Relaxed surfaces of CaAl4 (I4/mmm)

Miller indices refer to the conventional cell with roughly a = 4.3 Å, c = 11.2 Å. A slab's termination, or an adsorbate's site, needn't be the most stable one. Unless it was free, the lattice is the bulk crystal's, which may come from another functional.

A (100) slab (16 Al and 4 Ca atoms), relaxed in r2SCAN:
20
Lattice="4.3343 0 0 0 11.1962 0 0 0 21.5215" pbc="T T F"
Al 0 4.286 7.319
Al 0 6.91 7.319
Al 2.167 2.803 7.553
Al 2.167 8.393 7.553
Ca 0 0 7.664
Al 0 2.867 9.598
Ca 2.167 5.598 9.637
Al 0 8.329 9.598
Al 2.167 1.283 9.699
Al 2.167 9.913 9.699
Al 0 4.315 11.822
Al 0 6.881 11.822
Ca 0 0 11.885
Al 2.167 2.731 11.923
Al 2.167 8.465 11.923
Ca 2.167 5.598 13.857
Al 0 2.795 13.969
Al 0 8.401 13.969
Al 2.167 1.312 14.202
Al 2.167 9.884 14.202

A (100) slab with O added as an adsorbate (32 Al, 8 Ca and 1 O atoms), relaxed in r2SCAN with the first 20 atoms held:
41
Lattice="8.6686 0 0 0 11.1962 0 0 0 21.5215" pbc="T T F"
Al 0 4.286 6.069
Al 4.334 4.286 6.069
Al 0 6.91 6.069
Al 4.334 6.91 6.069
Al 2.167 2.803 6.303
Al 6.501 2.803 6.303
Al 2.167 8.393 6.303
Al 6.501 8.393 6.303
Ca 0 0 6.414
Ca 4.334 0 6.414
Al 0 2.867 8.348
Al 4.334 2.867 8.348
Al 0 8.329 8.348
Al 4.334 8.329 8.348
Al 2.167 1.283 8.449
Al 6.501 1.283 8.449
Ca 2.167 5.598 8.387
Ca 6.501 5.598 8.387
Al 2.167 9.913 8.449
Al 6.501 9.913 8.449
Al 0 4.288 10.454
Al 0 6.867 10.548
Ca 0 0.033 10.621
Ca 4.334 0.046 10.624
Al 4.334 4.307 10.639
Al 4.334 6.853 10.616
Al 2.155 2.754 10.698
Al 6.514 2.754 10.698
Al 2.178 8.442 10.652
Al 6.49 8.442 10.652
Al 0 8.488 12.604
Al 4.334 8.492 12.638
Al 4.334 2.737 12.732
Ca 1.867 5.496 12.807
Ca 6.801 5.496 12.807
Al 0 2.889 12.857
Al 2.161 9.91 12.928
Al 6.507 9.91 12.928
Al 2.154 1.323 12.986
Al 6.514 1.323 12.986
O 0 4.534 13.494

A (100) slab with O added as an adsorbate (32 Al, 8 Ca and 1 O atoms), relaxed in r2SCAN with the first 20 atoms held:
41
Lattice="8.6686 0 0 0 11.1962 0 0 0 21.5215" pbc="T T F"
Al 0 4.286 6.069
Al 4.334 4.286 6.069
Al 0 6.91 6.069
Al 4.334 6.91 6.069
Al 2.167 2.803 6.303
Al 6.501 2.803 6.303
Al 2.167 8.393 6.303
Al 6.501 8.393 6.303
Ca 0 0 6.414
Ca 4.334 0 6.414
Al 0 2.867 8.348
Al 4.334 2.867 8.348
Al 0 8.329 8.348
Al 4.334 8.329 8.348
Al 2.167 1.283 8.449
Al 6.501 1.283 8.449
Ca 2.167 5.598 8.387
Ca 6.501 5.598 8.387
Al 2.167 9.913 8.449
Al 6.501 9.913 8.449
Al 2.165 2.909 10.486
Al 2.165 8.285 10.483
Al 4.384 4.33 10.556
Al 8.616 4.33 10.554
Al 4.385 6.866 10.556
Al 8.615 6.866 10.554
Al 6.501 2.723 10.651
Al 6.501 8.474 10.652
Ca 0.189 11.194 10.861
Ca 4.152 11.194 10.857
O 2.165 11.193 12.491
Ca 2.166 5.598 12.597
Ca 6.501 5.597 12.64
Al 4.453 2.928 12.773
Al 8.556 2.93 12.772
Al 4.454 8.265 12.776
Al 8.553 8.263 12.775
Al 6.505 1.303 12.918
Al 2.171 1.72 12.879
Al 2.17 9.47 12.878
Al 6.505 9.893 12.918

A (100) slab (32 Al and 8 Ca atoms), relaxed in r2SCAN with the first 20 atoms held:
40
Lattice="8.6686 0 0 0 11.1962 0 0 0 21.5215" pbc="T T F"
Al 0 4.286 6.069
Al 4.334 4.286 6.069
Al 0 6.91 6.069
Al 4.334 6.91 6.069
Al 2.167 2.803 6.303
Al 6.501 2.803 6.303
Al 2.167 8.393 6.303
Al 6.501 8.393 6.303
Ca 0 0 6.414
Ca 4.334 0 6.414
Al 0 2.867 8.348
Al 4.334 2.867 8.348
Al 0 8.329 8.348
Al 4.334 8.329 8.348
Al 2.167 1.283 8.449
Al 6.501 1.283 8.449
Ca 2.167 5.598 8.387
Ca 6.501 5.598 8.387
Al 2.167 9.913 8.449
Al 6.501 9.913 8.449
Ca 0 0.001 10.625
Ca 4.334 0 10.624
Al 0 4.312 10.567
Al 4.334 4.31 10.568
Al 0 6.881 10.568
Al 4.334 6.882 10.568
Al 2.165 2.741 10.663
Al 6.504 2.741 10.663
Al 2.165 8.453 10.662
Al 6.503 8.453 10.662
Ca 2.17 5.591 12.598
Ca 6.499 5.591 12.598
Al 0 2.788 12.705
Al 4.334 2.781 12.702
Al 0 8.404 12.709
Al 4.334 8.41 12.705
Al 2.165 1.315 12.946
Al 6.503 1.315 12.946
Al 2.165 9.878 12.946
Al 6.503 9.878 12.946
